Relaxed structures: SrCaZn2As3

One point defect at a time was put into SrCaZn2As3: Ca vacancy; Zn-on-As antisite (7-fold site). The perfect cell has 28 atoms. Its lattice was held, and the atoms relaxed.

SrCaZn2As3 (P-1), relaxed in r2SCAN:
{"group": "P-1", "cell": {"a": 4.252, "b": 8.222, "c": 9.712, "alpha": 91.54, "beta": 102.64, "gamma": 104.98}, "sites": [["As", "2i", 0.0493, 0.4697, 0.6287], ["As", "2i", 0.1552, 0.2731, 0.0378], ["As", "2i", 0.3597, 0.011, 0.7086], ["Ca", "2i", 0.3968, 0.63, 0.1635], ["Sr", "2i", 0.3425, 0.2359, 0.4489], ["Zn", "2i", 0.0593, 0.9707, 0.1476], ["Zn", "2i", 0.2739, 0.7309, 0.8167]]}

SrCaZn2As3 (P-1), relaxed in PBEsol:
{"group": "P-1", "cell": {"a": 4.223, "b": 8.12, "c": 9.6, "alpha": 91.15, "beta": 102.71, "gamma": 105.07}, "sites": [["As", "2i", 0.0467, 0.4647, 0.6289], ["As", "2i", 0.1562, 0.2746, 0.0372], ["As", "2i", 0.3591, 0.0108, 0.7069], ["Ca", "2i", 0.397, 0.6306, 0.1636], ["Sr", "2i", 0.3415, 0.2369, 0.4463], ["Zn", "2i", 0.0595, 0.972, 0.1476], ["Zn", "2i", 0.2709, 0.7262, 0.816]]}

A neutral Ca vacancy in SrCaZn2As3 (P-1), 28-atom cell, relaxed in r2SCAN:
27
Lattice="-7.9426 2.126 -0.0242 0 8.5039 0 -0.8114 -2.126 -9.442" pbc="T T T"
As -2.949 2.119 -9.034
As -2.949 6.389 -9.049
Zn -8.388 4.245 -8.128
Zn -8.43 8.526 -8.099
Ca -5.688 2.14 -7.982
Ca -5.687 6.36 -7.975
Zn -2.776 4.262 -7.761
Zn -2.715 -0.009 -7.713
As -8.35 2.13 -6.689
As -8.392 6.389 -6.73
As -4.66 0.026 -5.927
As -4.694 4.231 -5.934
Sr -2.268 2.142 -5.249
Sr -2.258 6.376 -5.113
Sr -6.474 2.11 -4.195
Sr -6.467 6.377 -4.213
As -4.084 4.27 -3.557
As -4.032 8.492 -3.56
As -0.372 2.124 -2.724
As -0.31 6.352 -2.711
Zn -5.952 8.482 -1.764
Zn -5.992 4.27 -1.737
Ca -3.065 2.148 -1.495
Zn -0.524 -0.06 -1.449
Zn -0.413 4.282 -1.354
As -5.821 2.127 -0.408
As -5.778 6.373 -0.423

A neutral Ca vacancy in SrCaZn2As3 (P-1), 28-atom cell, relaxed in PBEsol:
27
Lattice="-7.841 2.1117 0.0017 0 8.4469 0 -0.7705 -2.1117 -9.333" pbc="T T T"
As -2.902 2.118 -8.952
As -2.91 6.335 -8.962
Zn -8.258 4.218 -8.009
Zn -8.313 8.47 -7.976
Ca -5.593 2.116 -7.857
Ca -5.594 6.328 -7.846
Zn -2.758 4.232 -7.652
Zn -2.696 -0.006 -7.626
As -8.225 2.122 -6.573
As -8.267 6.344 -6.614
As -4.65 4.203 -5.853
As -4.612 0.027 -5.847
Sr -2.245 2.126 -5.201
Sr -2.231 6.336 -5.095
Sr -6.356 2.094 -4.103
Sr -6.358 6.336 -4.126
As -3.975 4.264 -3.479
As -3.928 8.41 -3.481
As -0.358 2.109 -2.711
As -0.313 6.309 -2.694
Zn -5.869 4.243 -1.709
Zn -5.842 8.423 -1.734
Ca -3.023 2.129 -1.481
Zn -0.474 -0.052 -1.419
Zn -0.374 4.243 -1.34
As -5.748 2.112 -0.381
As -5.667 6.332 -0.391

A neutral Zn-on-As antisite (7-fold site) in SrCaZn2As3 (P-1), 28-atom cell, relaxed in r2SCAN:
28
Lattice="-7.9426 2.126 -0.0242 0 8.5039 0 -0.8114 -2.126 -9.442" pbc="T T T"
As -3.072 2.146 -9.077
As -2.947 6.38 -9.094
Zn -8.409 4.237 -8.13
Zn -8.417 8.492 -8.048
Ca -5.773 2.101 -7.904
Ca -5.701 6.391 -7.916
Zn -2.811 0.011 -7.718
Zn -2.778 4.253 -7.727
As -8.461 2.115 -6.683
As -8.419 6.37 -6.698
As -4.71 0.014 -5.992
As -4.701 4.238 -6.014
Sr -2.276 2.146 -5.206
Sr -2.313 6.359 -5.206
Sr -6.42 2.126 -4.251
Sr -6.389 6.378 -4.224
As -4.044 4.245 -3.563
As -4.014 8.523 -3.573
As -0.253 2.163 -2.658
As -0.252 6.35 -2.677
Zn -5.8 4.24 -1.713
Zn -5.781 8.495 -1.714
Ca -3.087 6.41 -1.586
Ca -3.083 2.113 -1.547
Zn -0.306 -0.006 -1.353
Zn -0.533 4.267 -1.34
Zn -5.991 6.377 -0.535
As -5.814 2.119 -0.381

A neutral Zn-on-As antisite (7-fold site) in SrCaZn2As3 (P-1), 28-atom cell, relaxed in PBEsol:
28
Lattice="-7.841 2.1117 0.0017 0 8.4469 0 -0.7705 -2.1117 -9.333" pbc="T T T"
As -2.998 2.132 -8.971
As -2.893 6.337 -8.984
Zn -8.273 4.213 -7.992
Zn -8.284 8.434 -7.926
Ca -5.671 2.09 -7.797
Ca -5.607 6.337 -7.811
Zn -2.771 0.012 -7.62
Zn -2.741 4.226 -7.624
As -8.323 2.103 -6.562
As -8.282 6.327 -6.57
As -4.662 0.013 -5.916
As -4.655 4.209 -5.931
Sr -2.241 2.131 -5.16
Sr -2.281 6.32 -5.165
Sr -6.313 2.114 -4.16
Sr -6.282 6.334 -4.129
As -3.948 4.217 -3.502
As -3.932 8.465 -3.511
As -0.256 6.321 -2.681
As -0.243 2.147 -2.644
Zn -5.694 4.207 -1.677
Zn -5.7 8.434 -1.682
Ca -3.037 6.365 -1.554
Ca -3.035 2.099 -1.52
Zn -0.301 -0.004 -1.343
Zn -0.512 4.249 -1.348
Zn -5.897 6.326 -0.502
As -5.729 2.098 -0.354
